Relaxed point defects in MgSnO3 (R-3)

Each is one defect in a periodic cell, named by the atoms that it adds and removes. Nearby atoms may have rearranged, and its site needn't be the most stable one. Unless it was free, the lattice is the bulk crystal's, which may come from another functional.

N in place of one O atom (Mg38NO113Sn38, charge -1), loosely relaxed in r2SCAN:
190
Lattice="7.8981 10.64 4.7007 13.1636 -1.52 -4.7007 -5.2654 12.16 -4.7007" pbc="T T T"
O 6.034 10.769 -8.269
O 8.974 12.178 -8.268
O 8.703 8.962 -8.245
Mg 7.888 10.664 -7.343
Mg 7.903 7.59 -6.729
Mg 5.28 12.158 -6.703
Mg 10.526 12.159 -6.727
O 9.727 4.713 -5.861
O 6.847 6.047 -5.866
O 12.117 6.057 -5.861
O 9.769 7.448 -5.859
O 4.493 7.456 -5.856
O 7.095 9.21 -5.855
O 1.818 9.279 -5.865
O 12.37 9.273 -5.851
O 4.198 10.599 -5.865
O 9.539 10.593 -5.891
O 1.86 12.019 -5.859
N 7.13 11.995 -5.868
O 12.399 12.021 -5.863
O 4.45 13.858 -5.865
O 9.765 13.864 -5.868
O 12.13 15.194 -5.855
O 9.764 16.588 -5.869
O 6.838 15.223 -5.848
Sn 7.903 4.559 -4.97
Sn 13.165 4.555 -4.969
Sn -0.001 9.12 -4.971
Sn 5.285 9.122 -4.967
Sn 10.529 9.123 -4.968
Sn 7.888 13.644 -5.02
Sn 2.639 13.681 -4.97
Sn 13.164 13.682 -4.971
Sn 10.528 18.239 -4.972
Sn 7.89 10.695 -4.456
Sn 13.165 1.512 -4.423
Sn 5.268 6.078 -4.429
Sn 10.53 6.076 -4.429
Sn -2.636 10.648 -4.424
Sn 2.64 10.634 -4.428
Sn 13.165 10.644 -4.428
Sn 5.276 15.201 -4.42
Sn 10.522 15.191 -4.429
Sn 13.167 19.755 -4.437
O 11.325 1.379 -3.57
O -1.838 12.303 -3.556
O 8.693 15.044 -3.564
O 14.213 18.246 -3.554
O 8.949 0.018 -3.539
O 8.674 3.183 -3.538
O 13.937 3.177 -3.539
O 6.32 4.577 -3.539
O 11.585 4.584 -3.539
O 3.441 5.916 -3.538
O 8.705 5.924 -3.54
O 13.972 5.921 -3.541
O 0.773 7.739 -3.538
O 6.033 7.723 -3.524
O 11.302 7.739 -3.537
O -1.581 9.144 -3.537
O 3.677 9.127 -3.54
O 14.22 9.141 -3.538
O 8.944 9.17 -3.546
O 6.065 10.433 -3.494
O 0.812 10.477 -3.539
O 11.355 10.476 -3.525
O 3.41 12.299 -3.54
O 8.71 12.315 -3.476
O 13.945 12.302 -3.539
O 1.057 13.702 -3.538
O 6.309 13.734 -3.49
O 11.596 13.707 -3.532
O -1.815 15.044 -3.545
O 3.44 15.043 -3.537
O 13.981 15.038 -3.536
O 6.033 16.876 -3.532
O 11.301 16.857 -3.541
O 16.576 16.859 -3.54
O 8.948 18.261 -3.539
O 11.341 19.594 -3.544
Mg 5.271 3.041 -2.669
Mg 10.538 3.043 -2.657
Mg 15.803 3.037 -2.665
Mg -2.629 7.6 -2.669
Mg 2.634 7.598 -2.671
Mg 7.899 7.62 -2.683
Mg 13.163 7.603 -2.672
Mg 0.005 12.159 -2.669
Mg 5.284 12.155 -2.689
Mg 10.54 12.16 -2.666
Mg 15.801 12.16 -2.671
Mg 2.639 16.721 -2.672
Mg 7.898 16.713 -2.68
Mg 13.162 16.717 -2.672
Mg 10.538 21.277 -2.67
Mg 7.909 13.677 -2.054
Mg 5.27 -0.001 -2.026
Mg 2.635 4.561 -2.026
Mg 7.9 4.565 -2.026
Mg 13.166 4.563 -2.021
Mg 0.002 9.12 -2.026
Mg 5.266 9.12 -2.028
Mg 10.529 9.127 -2.032
Mg 15.797 9.12 -2.03
Mg 2.639 13.679 -2.029
Mg 13.168 13.681 -2.028
Mg 18.433 13.674 -2.027
Mg 0.007 18.242 -2.027
Mg 5.27 18.242 -2.029
Mg 10.535 18.241 -2.026
O 4.466 1.684 -1.165
O 1.584 3.025 -1.167
O 6.847 3.021 -1.159
O -0.768 4.418 -1.163
O 4.496 4.423 -1.161
O 9.748 4.429 -1.153
O 1.826 6.241 -1.159
O 7.092 6.242 -1.157
O 12.357 6.249 -1.162
O 17.62 6.242 -1.165
O 4.214 7.579 -1.158
O 9.481 7.584 -1.162
O 14.745 7.582 -1.162
O 1.86 8.977 -1.157
O 7.128 8.981 -1.152
O 12.394 8.982 -1.159
O 17.652 8.977 -1.172
O 4.457 10.799 -1.155
O 14.99 10.8 -1.16
O 1.587 12.139 -1.16
O 6.849 12.142 -1.154
O 12.119 12.144 -1.154
O 17.375 12.133 -1.166
O 4.488 13.538 -1.151
O 15.026 13.537 -1.158
O 1.829 15.362 -1.158
O 7.099 15.361 -1.156
O 12.357 15.359 -1.157
O 4.221 16.698 -1.16
O 9.483 16.701 -1.16
O 1.87 18.1 -1.162
O 7.126 18.1 -1.159
O 4.465 19.921 -1.16
O 6.848 21.26 -1.16
O 9.737 10.795 -1.14
O 9.764 13.544 -1.146
Sn 2.64 1.525 -0.279
Sn 5.268 6.083 -0.271
Sn 10.532 6.084 -0.272
Sn 2.637 10.639 -0.271
Sn 7.903 10.645 -0.272
Sn 13.166 10.642 -0.269
Sn 18.43 10.633 -0.271
Sn 5.275 15.196 -0.274
Sn 10.531 15.2 -0.268
Sn 2.639 19.764 -0.271
Sn 5.27 3.044 0.274
Sn 2.635 7.597 0.274
Sn 7.899 7.605 0.27
Sn 13.166 7.601 0.273
Sn 5.268 12.158 0.27
Sn 10.534 12.164 0.278
Sn 15.802 12.159 0.275
Sn 2.639 16.719 0.273
Sn 7.9 16.718 0.269
O 6.046 4.704 1.161
O 3.688 6.099 1.162
O 8.95 6.109 1.165
O 6.075 7.439 1.162
O 11.34 7.447 1.161
O 3.407 9.258 1.161
O 8.675 9.263 1.163
O 13.941 9.261 1.162
O 6.321 10.661 1.163
O 11.59 10.665 1.167
O 3.443 11.999 1.163
O 8.71 12 1.167
O 13.977 12 1.163
O 6.041 13.819 1.164
O 11.311 13.822 1.169
O 3.69 15.22 1.162
O 8.953 15.225 1.166
O 6.075 16.56 1.162
Mg 5.267 9.122 2.026
Mg 10.533 9.124 2.031
Mg 7.902 13.681 2.032
Mg 7.901 10.64 2.674
O 6.849 9.092 3.526
O 9.766 10.5 3.532
O 7.092 12.321 3.535

N in place of one O atom (Mg38NO113Sn38, atomic moments summing to 0.7 μB), relaxed in r2SCAN:
190
Lattice="7.8981 10.64 4.7007 13.1636 -1.52 -4.7007 -5.2654 12.16 -4.7007" pbc="T T T"
O 6.035 10.776 -8.261
O 8.715 8.937 -8.246
O 8.917 12.175 -8.208
Mg 7.884 10.562 -7.398
Mg 5.202 12.175 -6.784
Mg 7.903 7.582 -6.729
Mg 10.529 12.166 -6.718
O 9.724 4.723 -5.861
O 6.848 6.055 -5.862
O 12.115 6.061 -5.863
O 4.498 7.466 -5.86
O 9.763 7.46 -5.863
O 1.826 9.283 -5.863
O 7.108 9.253 -5.863
O 12.359 9.283 -5.863
O 4.21 10.62 -5.873
O 9.484 10.62 -5.876
O 1.862 12.024 -5.863
O 12.392 12.023 -5.86
O 4.448 13.853 -5.867
O 12.122 15.186 -5.86
O 9.76 16.586 -5.858
N 7.066 12.061 -5.813
O 9.742 13.857 -5.849
O 6.846 15.226 -5.842
Sn 7.9 4.562 -4.969
Sn 13.164 4.562 -4.97
Sn 0.006 9.123 -4.973
Sn 5.282 9.131 -4.983
Sn 10.534 9.122 -4.976
Sn 2.63 13.686 -4.97
Sn 13.168 13.682 -4.971
Sn 10.528 18.246 -4.973
Sn 7.915 13.728 -4.945
Sn 13.153 1.519 -4.42
Sn 5.269 6.088 -4.427
Sn 10.533 6.083 -4.43
Sn -2.627 10.638 -4.432
Sn 2.64 10.644 -4.432
Sn 13.166 10.643 -4.429
Sn 7.924 10.661 -4.418
Sn 5.263 15.208 -4.427
Sn 10.549 15.211 -4.423
Sn 13.161 19.755 -4.439
O 8.94 0.013 -3.555
O 11.315 1.373 -3.563
O 8.67 3.182 -3.539
O 13.931 3.18 -3.535
O 6.318 4.586 -3.537
O 11.584 4.587 -3.54
O 3.445 5.925 -3.535
O 8.708 5.923 -3.54
O 13.972 5.923 -3.538
O 0.777 7.745 -3.54
O 6.042 7.748 -3.54
O 11.305 7.745 -3.542
O -1.576 9.142 -3.54
O 3.692 9.145 -3.546
O 8.957 9.148 -3.539
O 14.216 9.143 -3.543
O 0.812 10.484 -3.543
O 6.077 10.492 -3.547
O 11.34 10.484 -3.542
O -1.866 12.302 -3.536
O 3.407 12.306 -3.542
O 8.698 12.317 -3.496
O 13.939 12.302 -3.539
O 1.049 13.705 -3.538
O 6.313 13.721 -3.516
O 11.593 13.709 -3.533
O -1.834 15.039 -3.534
O 3.437 15.043 -3.539
O 13.976 15.043 -3.539
O 8.721 15.061 -3.525
O 6.035 16.87 -3.534
O 11.312 16.871 -3.538
O 16.573 16.857 -3.542
O 8.951 18.268 -3.538
O 14.218 18.26 -3.547
O 11.339 19.602 -3.545
Mg 5.266 3.045 -2.668
Mg 15.795 3.045 -2.666
Mg 10.532 3.053 -2.664
Mg -2.628 7.601 -2.673
Mg 2.638 7.606 -2.675
Mg 7.9 7.606 -2.676
Mg 13.163 7.606 -2.673
Mg 0 12.163 -2.672
Mg 5.267 12.168 -2.671
Mg 10.542 12.168 -2.66
Mg 15.797 12.162 -2.675
Mg 2.633 16.723 -2.674
Mg 7.897 16.732 -2.667
Mg 13.168 16.724 -2.67
Mg 10.524 21.276 -2.676
Mg 5.265 0.006 -2.025
Mg 2.632 4.561 -2.021
Mg 7.895 4.564 -2.026
Mg 13.164 4.574 -2.025
Mg 0.004 9.122 -2.029
Mg 5.266 9.123 -2.032
Mg 10.533 9.125 -2.028
Mg 15.792 9.122 -2.033
Mg 2.634 13.682 -2.028
Mg 7.909 13.678 -2.014
Mg 13.168 13.686 -2.025
Mg 18.43 13.682 -2.028
Mg 0.003 18.243 -2.03
Mg 5.267 18.242 -2.029
Mg 10.537 18.244 -2.026
O 4.449 1.683 -1.152
O 6.84 3.023 -1.159
O -0.772 4.421 -1.159
O 4.489 4.422 -1.155
O 9.748 4.429 -1.156
O 1.825 6.243 -1.159
O 7.089 6.246 -1.162
O 17.619 6.241 -1.166
O 12.354 6.252 -1.161
O 4.214 7.583 -1.161
O 9.479 7.585 -1.162
O 14.743 7.584 -1.162
O 1.862 8.982 -1.163
O 7.127 8.987 -1.163
O 12.391 8.987 -1.161
O 17.652 8.977 -1.172
O 4.459 10.804 -1.164
O 14.986 10.804 -1.161
O 1.582 12.142 -1.162
O 6.847 12.141 -1.154
O 12.115 12.147 -1.156
O 17.373 12.14 -1.169
O 4.491 13.542 -1.156
O 15.025 13.542 -1.16
O 1.828 15.361 -1.16
O 7.097 15.363 -1.156
O 12.359 15.366 -1.157
O 4.216 16.701 -1.161
O 9.483 16.706 -1.155
O 1.862 18.097 -1.164
O 7.126 18.103 -1.157
O 4.461 19.922 -1.165
O 6.848 21.263 -1.16
O 1.577 3.018 -1.145
O 9.732 10.802 -1.148
O 9.766 13.548 -1.144
Sn 2.624 1.519 -0.258
Sn 5.265 6.083 -0.272
Sn 10.53 6.085 -0.271
Sn 2.635 10.643 -0.275
Sn 7.902 10.644 -0.27
Sn 13.163 10.644 -0.269
Sn 18.426 10.637 -0.294
Sn 5.269 15.202 -0.272
Sn 10.536 15.208 -0.264
Sn 2.635 19.755 -0.278
Sn 5.261 3.043 0.276
Sn 2.633 7.602 0.271
Sn 7.899 7.605 0.269
Sn 13.162 7.605 0.271
Sn 5.266 12.161 0.272
Sn 10.534 12.166 0.281
Sn 15.794 12.164 0.269
Sn 2.636 16.717 0.272
Sn 7.902 16.723 0.276
O 6.037 4.703 1.161
O 3.684 6.102 1.162
O 8.947 6.107 1.162
O 6.074 7.442 1.159
O 11.339 7.445 1.16
O 3.405 9.263 1.157
O 8.671 9.264 1.162
O 13.934 9.264 1.162
O 6.318 10.663 1.162
O 11.585 10.665 1.167
O 3.441 12.001 1.159
O 8.708 12.002 1.166
O 13.973 12.004 1.164
O 6.041 13.822 1.162
O 11.306 13.825 1.171
O 3.688 15.221 1.161
O 8.953 15.225 1.169
O 6.076 16.561 1.162
Mg 5.265 9.121 2.022
Mg 10.531 9.124 2.027
Mg 7.9 13.683 2.031
Mg 7.897 10.64 2.671
O 6.849 9.096 3.535
O 9.752 10.502 3.55
O 7.092 12.321 3.538

Ti in place of one Sn atom (Mg38O114Sn37Ti), relaxed in r2SCAN:
190
Lattice="7.8981 10.64 4.7007 13.1636 -1.52 -4.7007 -5.2654 12.16 -4.7007" pbc="T T T"
O 8.708 8.959 -8.239
O 6.04 10.779 -8.24
O 8.95 12.18 -8.239
Mg 7.899 10.639 -7.322
Mg 7.894 7.615 -6.724
Mg 10.521 12.147 -6.725
Mg 5.283 12.156 -6.725
O 9.723 4.728 -5.859
O 6.845 6.064 -5.86
O 12.108 6.066 -5.857
O 4.503 7.47 -5.86
O 9.749 7.471 -5.852
O 1.834 9.281 -5.856
O 12.342 9.284 -5.859
O 4.23 10.621 -5.853
O 1.868 12.016 -5.859
O 12.388 12.014 -5.86
O 4.465 13.839 -5.86
O 9.718 13.825 -5.852
O 6.851 15.165 -5.86
O 12.107 15.173 -5.86
O 9.755 16.571 -5.856
O 7.125 9.303 -5.842
O 9.444 10.637 -5.843
O 7.128 11.978 -5.842
Sn 7.897 4.567 -4.972
Sn 13.159 4.561 -4.972
Sn 0.005 9.123 -4.972
Sn 5.31 9.132 -4.979
Sn 10.499 9.15 -4.978
Sn 7.889 13.636 -4.979
Sn 2.641 13.679 -4.972
Sn 13.16 13.674 -4.972
Sn 10.533 18.234 -4.971
Sn 13.166 1.518 -4.428
Sn 5.265 6.087 -4.429
Sn 10.527 6.092 -4.426
Sn -2.633 10.639 -4.428
Sn 2.647 10.637 -4.425
Ti 7.899 10.64 -4.403
Sn 13.159 10.634 -4.429
Sn 5.273 15.197 -4.429
Sn 10.524 15.188 -4.426
Sn 13.165 19.761 -4.427
O 8.881 9.235 -3.568
O 6.192 10.492 -3.569
O 8.626 12.192 -3.569
O 8.952 0.023 -3.537
O 11.341 1.359 -3.538
O 8.672 3.186 -3.541
O 13.935 3.181 -3.539
O 6.316 4.586 -3.539
O 11.58 4.588 -3.538
O 3.438 5.921 -3.544
O 8.702 5.933 -3.54
O 13.968 5.921 -3.541
O 0.779 7.742 -3.542
O 6.04 7.747 -3.536
O 11.272 7.763 -3.534
O -1.578 9.141 -3.538
O 14.216 9.136 -3.544
O 3.722 9.157 -3.533
O 0.818 10.478 -3.538
O 11.333 10.476 -3.536
O -1.858 12.299 -3.539
O 3.422 12.297 -3.54
O 13.934 12.295 -3.54
O 1.059 13.697 -3.539
O 6.323 13.696 -3.536
O 11.574 13.688 -3.539
O -1.822 15.036 -3.537
O 3.447 15.038 -3.539
O 8.703 14.999 -3.534
O 13.967 15.035 -3.54
O 6.043 16.862 -3.544
O 11.3 16.852 -3.539
O 16.567 16.86 -3.537
O 8.951 18.255 -3.541
O 14.215 18.261 -3.537
O 11.34 19.596 -3.539
Mg 5.267 3.041 -2.671
Mg 10.533 3.04 -2.672
Mg 15.794 3.035 -2.671
Mg -2.634 7.604 -2.671
Mg 2.641 7.607 -2.676
Mg 7.894 7.623 -2.677
Mg 13.154 7.602 -2.676
Mg 10.515 12.144 -2.677
Mg 0.001 12.158 -2.672
Mg 5.288 12.152 -2.677
Mg 15.795 12.159 -2.672
Mg 2.635 16.718 -2.672
Mg 7.902 16.709 -2.676
Mg 13.163 16.72 -2.672
Mg 10.537 21.28 -2.671
Mg 5.27 -0.001 -2.025
Mg 2.632 4.562 -2.029
Mg 7.899 4.565 -2.028
Mg 13.162 4.554 -2.026
Mg -0.003 9.124 -2.026
Mg 5.269 9.106 -2.021
Mg 10.541 9.128 -2.022
Mg 15.796 9.116 -2.029
Mg 2.639 13.676 -2.028
Mg 7.887 13.683 -2.022
Mg 13.16 13.676 -2.028
Mg 18.428 13.682 -2.026
Mg -0.001 18.236 -2.025
Mg 5.27 18.239 -2.029
Mg 10.537 18.24 -2.026
O 4.459 1.68 -1.159
O 1.583 3.02 -1.16
O 6.85 3.018 -1.159
O -0.774 4.42 -1.159
O 4.492 4.417 -1.159
O 9.761 4.42 -1.16
O 1.82 6.243 -1.161
O 7.088 6.243 -1.158
O 12.353 6.241 -1.164
O 17.622 6.237 -1.159
O 4.214 7.575 -1.161
O 9.477 7.59 -1.17
O 14.746 7.573 -1.162
O 1.863 8.981 -1.164
O 7.122 8.979 -1.156
O 12.395 8.98 -1.16
O 17.655 8.979 -1.159
O 4.47 10.797 -1.169
O 9.726 10.797 -1.156
O 14.991 10.8 -1.16
O 1.582 12.136 -1.161
O 6.85 12.142 -1.157
O 12.112 12.134 -1.159
O 17.378 12.139 -1.16
O 4.498 13.54 -1.158
O 9.751 13.531 -1.169
O 15.024 13.542 -1.158
O 1.824 15.358 -1.159
O 7.089 15.363 -1.16
O 12.354 15.362 -1.16
O 4.214 16.7 -1.16
O 9.481 16.695 -1.165
O 1.86 18.099 -1.159
O 7.131 18.102 -1.161
O 4.459 19.919 -1.16
O 6.85 21.259 -1.16
Sn 2.633 1.52 -0.269
Sn 5.264 6.076 -0.268
Sn 10.528 6.085 -0.277
Sn 2.64 10.64 -0.277
Sn 7.899 10.639 -0.272
Sn 13.168 10.64 -0.269
Sn 18.429 10.638 -0.269
Sn 5.264 15.203 -0.269
Sn 10.529 15.194 -0.277
Sn 2.634 19.76 -0.269
Sn 5.268 3.035 0.273
Sn 2.631 7.598 0.271
Sn 7.897 7.6 0.272
Sn 13.167 7.597 0.271
Sn 5.268 12.16 0.272
Sn 10.533 12.158 0.272
Sn 15.8 12.162 0.273
Sn 2.63 16.72 0.273
Sn 7.9 16.722 0.271
O 6.039 4.697 1.162
O 3.682 6.1 1.163
O 8.951 6.101 1.157
O 6.072 7.436 1.162
O 11.339 7.44 1.156
O 3.408 9.259 1.156
O 8.671 9.259 1.161
O 13.94 9.257 1.162
O 6.318 10.661 1.162
O 11.586 10.66 1.162
O 3.442 11.998 1.157
O 8.708 11.998 1.161
O 13.975 12 1.163
O 6.039 13.822 1.161
O 11.304 13.82 1.157
O 3.683 15.222 1.163
O 8.95 15.219 1.157
O 6.075 16.562 1.162
Mg 5.266 9.118 2.03
Mg 10.533 9.12 2.03
Mg 7.899 13.68 2.03
Mg 7.899 10.639 2.678
O 6.846 9.096 3.539
O 9.761 10.499 3.54
O 7.089 12.322 3.54

Ti in place of one Sn atom (Mg38O114Sn37Ti, charge +2), relaxed in r2SCAN:
190
Lattice="7.8981 10.64 4.7007 13.1636 -1.52 -4.7007 -5.2654 12.16 -4.7007" pbc="T T T"
O 8.737 8.922 -8.245
O 6.027 10.774 -8.217
O 8.9 12.164 -8.181
Mg 7.897 10.529 -7.475
Mg 5.108 12.186 -6.786
Mg 7.92 7.584 -6.743
Mg 10.543 12.185 -6.739
O 9.719 4.741 -5.855
O 4.499 7.469 -5.887
O 12.404 9.281 -5.888
O 4.189 10.609 -5.923
O 9.46 10.628 -5.868
O 1.87 12.034 -5.869
O 12.39 12.015 -5.857
O 4.441 13.865 -5.851
O 12.087 15.161 -5.868
O 6.85 6.09 -5.848
O 12.111 6.072 -5.846
O 9.76 7.484 -5.847
O 1.848 9.281 -5.85
O 7.179 9.325 -5.845
O 9.662 13.804 -5.823
O 6.849 15.138 -5.841
O 9.743 16.56 -5.844
O 6.734 11.911 -5.463
Sn 5.3 9.135 -5.11
Sn 7.894 4.574 -4.967
Sn 13.158 4.556 -4.967
Sn 0.018 9.129 -4.978
Sn 10.622 9.088 -5.001
Sn 2.613 13.707 -4.971
Sn 13.165 13.682 -4.971
Sn 10.524 18.238 -4.981
Sn 7.897 13.726 -4.839
Ti 8.182 10.565 -4.478
Sn 13.153 1.518 -4.409
Sn 5.278 6.122 -4.427
Sn 10.531 6.068 -4.415
Sn -2.611 10.629 -4.446
Sn 2.652 10.667 -4.443
Sn 13.198 10.652 -4.433
Sn 5.243 15.242 -4.426
Sn 10.547 15.204 -4.416
Sn 13.154 19.753 -4.441
O 6.273 11.174 -4.238
O 8.926 0.018 -3.561
O 6.07 7.878 -3.582
O 14.227 9.136 -3.559
O 3.844 9.251 -3.551
O 11.336 10.465 -3.58
O 8.694 12.176 -3.633
O 3.421 12.33 -3.555
O 11.334 19.596 -3.55
O 11.341 1.325 -3.484
O 8.664 3.192 -3.538
O 13.925 3.178 -3.528
O 6.316 4.626 -3.528
O 11.58 4.572 -3.527
O 8.703 5.943 -3.538
O 13.965 5.921 -3.538
O 3.462 5.957 -3.542
O 11.291 7.748 -3.532
O 0.802 7.758 -3.539
O -1.561 9.145 -3.537
O 8.917 9.208 -3.54
O 0.839 10.485 -3.546
O -1.876 12.296 -3.526
O 13.944 12.309 -3.538
O 1.045 13.71 -3.536
O 11.583 13.695 -3.538
O 6.341 13.811 -3.454
O -1.853 15.035 -3.524
O 8.743 15.029 -3.469
O 13.965 15.046 -3.541
O 3.432 15.057 -3.534
O 6.043 16.885 -3.545
O 11.31 16.867 -3.543
O 16.572 16.861 -3.537
O 8.949 18.264 -3.541
O 14.225 18.281 -3.528
Mg 10.519 3.041 -2.669
Mg 5.264 3.059 -2.668
Mg 15.779 3.052 -2.672
Mg -2.621 7.604 -2.675
Mg 2.65 7.615 -2.681
Mg 7.895 7.605 -2.661
Mg 13.175 7.602 -2.671
Mg 0.01 12.162 -2.685
Mg 10.556 12.158 -2.66
Mg 15.805 12.165 -2.677
Mg 5.241 12.323 -2.651
Mg 2.626 16.736 -2.666
Mg 7.895 16.743 -2.651
Mg 13.168 16.723 -2.68
Mg 10.501 21.265 -2.698
Mg 5.264 0.015 -2.031
Mg 2.624 4.564 -2.017
Mg 7.892 4.575 -2.024
Mg 13.155 4.554 -2.023
Mg 0.031 9.106 -2.044
Mg 10.562 9.125 -2
Mg 15.795 9.123 -2.04
Mg 2.621 13.707 -2.024
Mg 13.168 13.693 -2.023
Mg 18.427 13.691 -2.018
Mg -0.012 18.237 -2.022
Mg 5.272 18.248 -2.03
Mg 10.523 18.238 -2.044
Mg 5.202 9.026 -1.923
Mg 7.899 13.739 -1.919
O 6.83 3.042 -1.157
O 9.763 4.439 -1.168
O 1.812 6.242 -1.156
O 12.35 6.247 -1.169
O 17.617 6.24 -1.169
O 7.068 6.269 -1.177
O 4.192 7.533 -1.168
O 9.464 7.603 -1.176
O 14.747 7.578 -1.171
O 1.898 8.984 -1.192
O 7.107 9.021 -1.212
O 12.405 8.988 -1.171
O 17.659 8.98 -1.168
O 4.496 10.814 -1.217
O 9.731 10.808 -1.174
O 14.991 10.812 -1.171
O 6.851 12.136 -1.212
O 12.113 12.142 -1.169
O 17.383 12.148 -1.155
O 1.6 12.151 -1.169
O 9.766 13.544 -1.16
O 4.491 13.564 -1.153
O 15.025 13.557 -1.161
O 1.821 15.372 -1.157
O 12.369 15.383 -1.153
O 4.211 16.713 -1.156
O 9.486 16.709 -1.151
O 1.849 18.102 -1.16
O 7.133 18.112 -1.152
O 4.46 19.926 -1.174
O 6.857 21.267 -1.166
O 4.445 1.682 -1.148
O 1.569 3.011 -1.137
O -0.786 4.411 -1.14
O 4.475 4.415 -1.149
O 7.09 15.395 -1.132
Sn 2.621 1.512 -0.259
Sn 5.259 6.06 -0.255
Sn 10.527 6.106 -0.277
Sn 2.655 10.647 -0.297
Sn 13.168 10.648 -0.273
Sn 18.424 10.638 -0.279
Sn 7.908 10.652 -0.285
Sn 5.265 15.227 -0.254
Sn 10.547 15.215 -0.267
Sn 2.636 19.754 -0.283
Sn 5.243 3.039 0.28
Sn 2.62 7.596 0.273
Sn 7.886 7.61 0.262
Sn 13.165 7.602 0.265
Sn 5.277 12.172 0.262
Sn 10.54 12.172 0.276
Sn 15.787 12.176 0.263
Sn 2.629 16.724 0.277
Sn 7.911 16.736 0.291
O 8.941 6.112 1.147
O 6.065 7.451 1.144
O 11.336 7.454 1.149
O 3.421 9.265 1.128
O 8.663 9.269 1.141
O 6.322 10.667 1.141
O 3.453 11.998 1.14
O 8.703 12.01 1.148
O 6.026 4.699 1.171
O 3.676 6.105 1.171
O 13.928 9.265 1.157
O 11.581 10.668 1.157
O 13.967 12.012 1.159
O 6.052 13.825 1.152
O 11.307 13.836 1.163
O 3.69 15.231 1.17
O 8.965 15.231 1.171
O 6.086 16.568 1.183
Mg 5.266 9.125 2.022
Mg 10.53 9.127 2.016
Mg 7.902 13.69 2.039
Mg 7.895 10.645 2.664
O 6.849 9.105 3.543
O 9.747 10.499 3.549
O 7.089 12.318 3.555

Sc in place of one Sn atom (Mg16O48ScSn15, charge -1), relaxed in r2SCAN:
80
Lattice="-5.2654 -9.12 0 -10.5309 0 0 -5.2654 -3.04 -9.4013" pbc="T T T"
Sn -15.797 -9.12 -9.137
Sn -10.528 -9.123 -9.129
Sn -13.167 -4.558 -9.129
Sn -7.896 -4.556 -9.129
O -12.362 -9.268 -8.256
O -6.854 -6.072 -8.256
O -12.378 -2.898 -8.254
O -14.747 -10.617 -8.245
O -9.479 -10.624 -8.246
O -17.618 -9.279 -8.244
O -15.024 -7.461 -8.245
O -9.758 -7.458 -8.239
O -12.113 -6.059 -8.24
O -14.992 -4.72 -8.246
O -9.722 -4.719 -8.239
O -7.124 -2.895 -8.245
Mg -13.164 -7.598 -7.368
Mg -7.899 -7.602 -7.367
Mg -10.528 -3.04 -7.368
Mg -5.265 -3.039 -7.295
Mg -18.435 -10.652 -6.724
Mg -13.15 -10.638 -6.724
Mg -15.805 -6.068 -6.726
Mg -10.531 -6.079 -6.71
O -16.568 -10.78 -5.867
O -11.318 -10.77 -5.893
O -13.975 -8.959 -5.866
O -8.704 -8.955 -5.869
O -16.847 -7.623 -5.866
O -11.575 -7.633 -5.864
O -13.935 -6.228 -5.87
O -8.663 -6.208 -5.863
O -11.356 -4.399 -5.863
O -6.076 -4.418 -5.892
O -14.198 -3.054 -5.892
O -8.956 -3.059 -5.869
Sn -10.532 -9.164 -4.974
Sn -15.797 -9.121 -4.973
Sn -13.204 -4.538 -4.974
Sn -7.859 -4.536 -4.974
Sn -13.15 -7.592 -4.435
Sn -7.91 -7.593 -4.436
Sn -10.531 -3.052 -4.436
Sc -5.267 -3.041 -4.376
O -9.731 -7.744 -3.553
O -12.372 -5.938 -3.552
O -9.488 -4.555 -3.553
O -12.124 -9.097 -3.535
O -6.847 -9.092 -3.543
O -14.981 -7.763 -3.543
O -7.123 -5.949 -3.536
O -4.181 -4.563 -3.519
O -12.347 -3.191 -3.536
O -7.126 -3.217 -3.519
O -9.764 -1.382 -3.542
O -4.491 -1.338 -3.52
Mg -10.531 -6.08 -2.685
Mg -5.253 -6.067 -2.688
Mg -7.893 -1.538 -2.688
Mg -2.652 -1.515 -2.688
Mg -10.524 -9.125 -2.051
Mg -13.173 -4.564 -2.052
Mg -7.898 -4.549 -2.051
Mg -15.797 -9.119 -2.033
O -13.939 -9.263 -1.162
O -8.67 -9.255 -1.156
O -11.338 -7.442 -1.165
O -6.071 -7.44 -1.162
O -14.209 -6.104 -1.154
O -8.949 -6.097 -1.165
O -11.306 -4.703 -1.166
O -6.037 -4.703 -1.156
O -8.713 -2.883 -1.153
O -3.44 -2.878 -1.156
O -11.583 -1.536 -1.162
O -6.319 -1.54 -1.154
Sn -13.16 -7.604 -0.271
Sn -7.897 -7.595 -0.272
Sn -10.538 -3.041 -0.272
Sn -5.264 -3.039 -0.271
